Relaxed surfaces of PaCoPb (F-43m)

Miller indices refer to the conventional cell with roughly a = 6.4 Å. A slab's termination, or an adsorbate's site, needn't be the most stable one. Unless it was free, the lattice is the bulk crystal's, which may come from another functional.

A (100) slab (10 Co, 10 Pa and 10 Pb atoms), relaxed in r2SCAN:
30
Lattice="6.415 0 0 0 6.415 0 0 0 31.5376" pbc="T T F"
Co 1.604 4.811 8.446
Pb 3.38 0.172 9.219
Pb 6.242 3.035 9.219
Pa 3.09 3.325 9.469
Pa 0.118 6.297 9.469
Co 1.604 1.604 10.991
Co 4.811 4.811 10.991
Pa 0.013 3.221 12.525
Pa 3.195 6.401 12.525
Pb 6.404 0.012 12.601
Pb 3.219 3.195 12.601
Co 4.811 1.604 14.168
Co 1.604 4.811 14.151
Pb 3.2 0 15.769
Pa 6.407 0 15.769
Pb 0.007 3.208 15.769
Pa 3.216 3.208 15.769
Co 1.604 1.604 17.386
Co 4.811 4.811 17.369
Pb 3.219 3.22 18.937
Pb 6.404 6.403 18.937
Pa 3.195 0.014 19.012
Pa 0.013 3.194 19.012
Co 4.811 1.604 20.546
Co 1.604 4.811 20.547
Pa 0.118 0.118 22.069
Pa 3.09 3.09 22.069
Pb 6.242 3.38 22.318
Pb 3.38 6.243 22.318
Co 1.604 1.604 23.092

A (100) slab (5 Co, 5 Pa and 5 Pb atoms), relaxed in r2SCAN with the first 6 atoms held:
15
Lattice="4.5361 0 0 0 4.5361 0 0 0 29.9338" pbc="T T F"
Co 2.268 0 12.561
Pa 0 0 14.165
Pb 2.268 2.268 14.165
Co 0 2.268 15.769
Pb 0 0 17.373
Pa 2.268 2.268 17.373
Pb 2.268 2.313 7.625
Pa 0 0.039 7.915
Co 0 2.257 9.3
Pa 2.268 2.269 10.926
Pb 0 0.002 11.016
Co 2.268 4.451 18.887
Pb 2.268 2.085 20.611
Pa 0 4.352 20.58
Co 0 2.655 21.708

A (110) slab (7 Co, 7 Pa and 7 Pb atoms), relaxed in r2SCAN:
21
Lattice="4.5361 0 0 0 6.415 0 0 0 29.1084" pbc="T T F"
Pb 0 3.241 7.307
Pa 0 6.403 7.908
Co 2.268 1.719 8.165
Co 0 5.006 9.617
Pa 2.268 3.067 9.8
Pb 2.268 6.283 10.176
Pb 0 3.242 12.199
Pa 0 0.041 12.362
Co 2.268 1.561 12.367
Pa 2.268 3.115 14.554
Co 0 4.826 14.554
Pb 2.268 6.321 14.554
Pa 0 0.041 16.746
Co 2.268 1.561 16.741
Pb 0 3.242 16.91
Pb 2.268 6.283 18.933
Pa 2.268 3.067 19.308
Co 0 5.006 19.491
Co 2.268 1.719 20.944
Pa 0 6.403 21.2
Pb 0 3.241 21.801

A (310) slab (11 Co, 11 Pa and 11 Pb atoms), relaxed in r2SCAN:
33
Lattice="6.415 0 0 0 10.1431 0 0 0 25.6431" pbc="T T F"
Pb 6.309 6.967 7.613
Pa 3.197 6.88 8.041
Co 5.17 1.47 8.233
Pb 3.046 10.088 8.397
Pa 6.314 10.003 8.677
Co 1.824 5.51 8.841
Pb 0.251 3.1 9.637
Co 4.613 8.004 9.706
Pa 3.407 3.019 9.827
Co 1.734 0.831 10.836
Pa 6.406 6.107 10.759
Pb 3.225 6.052 11.101
Co 4.737 3.859 11.589
Pa 3.034 9.216 11.579
Pb 6.242 9.144 11.807
Pb 3.175 2.029 12.822
Pa 6.397 2.029 12.822
Co 1.352 7.1 12.822
Pb 6.242 5.056 13.836
Co 4.737 0.199 14.054
Pa 3.034 4.984 14.064
Pb 3.225 8.149 14.542
Co 1.734 3.226 14.807
Pa 6.406 8.093 14.884
Pa 3.407 1.038 15.816
Co 4.613 6.196 15.937
Pb 0.251 0.957 16.006
Co 1.824 8.69 16.802
Pa 6.314 4.197 16.966
Pb 3.046 4.112 17.246
Co 5.17 2.587 17.41
Pa 3.197 7.321 17.602
Pb 6.309 7.233 18.03

A (210) slab (20 Co, 20 Pa and 20 Pb atoms), relaxed in r2SCAN:
60
Lattice="6.415 0 0 0 14.3445 0 0 0 29.8445" pbc="T T F"
Pb 3.097 14.185 7.507
Pa 0 13.988 7.952
Co 5.016 12.536 8.579
Co 1.766 4.288 8.758
Pb 3.255 9.988 8.787
Pb 6.151 2.622 8.979
Pa 3.008 2.723 8.982
Pa 0.094 10.113 9.327
Co 1.516 0.52 9.825
Pb 3.226 5.818 10.281
Co 4.725 8.123 10.262
Pa 3.138 12.903 10.482
Pa 6.406 5.525 10.695
Pb 6.361 12.919 10.901
Co 1.446 10.658 11.001
Co 5.028 3.859 11.245
Pb 3.242 1.456 11.926
Pa 3.423 8.598 11.861
Pa 0.047 1.503 12.121
Pb 0.214 8.499 12.15
Co 1.741 6.212 12.727
Co 4.668 13.689 12.952
Pa 3.132 4.389 13.324
Pb 3.145 11.449 13.338
Pa 6.357 11.376 13.614
Pb 6.343 4.323 13.661
Co 1.483 2.097 13.993
Co 4.91 9.468 14.199
Pb 3.254 7.228 14.848
Pa 3.255 14.316 14.791
Pb 0.046 14.288 14.997
Pa 0.047 7.201 15.053
Co 1.702 12.049 15.646
Co 4.69 5.076 15.852
Pb 3.136 2.849 16.184
Pa 3.15 10.141 16.23
Pa 6.34 2.783 16.52
Pb 6.353 10.068 16.506
Co 1.46 7.828 16.892
Co 4.949 0.96 17.118
Pa 3.254 5.669 17.723
Pb 3.422 13.018 17.695
Pb 0.035 5.717 17.919
Pa 0.216 12.918 17.984
Co 1.82 3.313 18.599
Co 4.654 10.859 18.843
Pb 3.153 8.597 18.943
Pa 3.198 1.647 19.149
Pa 6.345 8.614 19.363
Pb 0.018 1.354 19.563
Co 1.518 13.394 19.582
Co 4.724 6.653 20.02
Pa 3.301 11.403 20.517
Pa 6.215 4.449 20.862
Pb 2.943 4.55 20.865
Co 4.973 2.884 21.087
Pb 0.047 11.529 21.058
Co 1.809 8.981 21.265
Pa 3.207 7.528 21.893
Pb 6.305 7.332 22.337
